Relaxed crystal structures

Cs6BaBr8 (R-3), relaxed in r2SCAN+rVV10:
{"group": "R-3", "cell": {"a": 10.485, "c": 21.04}, "sites": [["Cs", "18f", 0.0146, 0.4063, 0.9193], ["Ba", "3a", 0, 0, 0], ["Br", "6c", 0, 0, 0.3418], ["Br", "18f", 0.0075, 0.2565, 0.0844]]}

BaSrZrSnO6 (P4/nmm), relaxed in r2SCAN+rVV10:
{"group": "P4/nmm", "origin": 1, "cell": {"a": 5.851, "c": 8.213}, "sites": [["Zr", "2a", 0, 0, 0], ["Sn", "2b", 0, 0, 0.5], ["Ba", "2c", 0, 0.5, 0.2527], ["Sr", "2c", 0, 0.5, 0.7433], ["O", "4d", 0.25, 0.25, 0], ["O", "4e", 0.25, 0.25, 0.5], ["O", "4f", 0, 0, 0.2536]]}
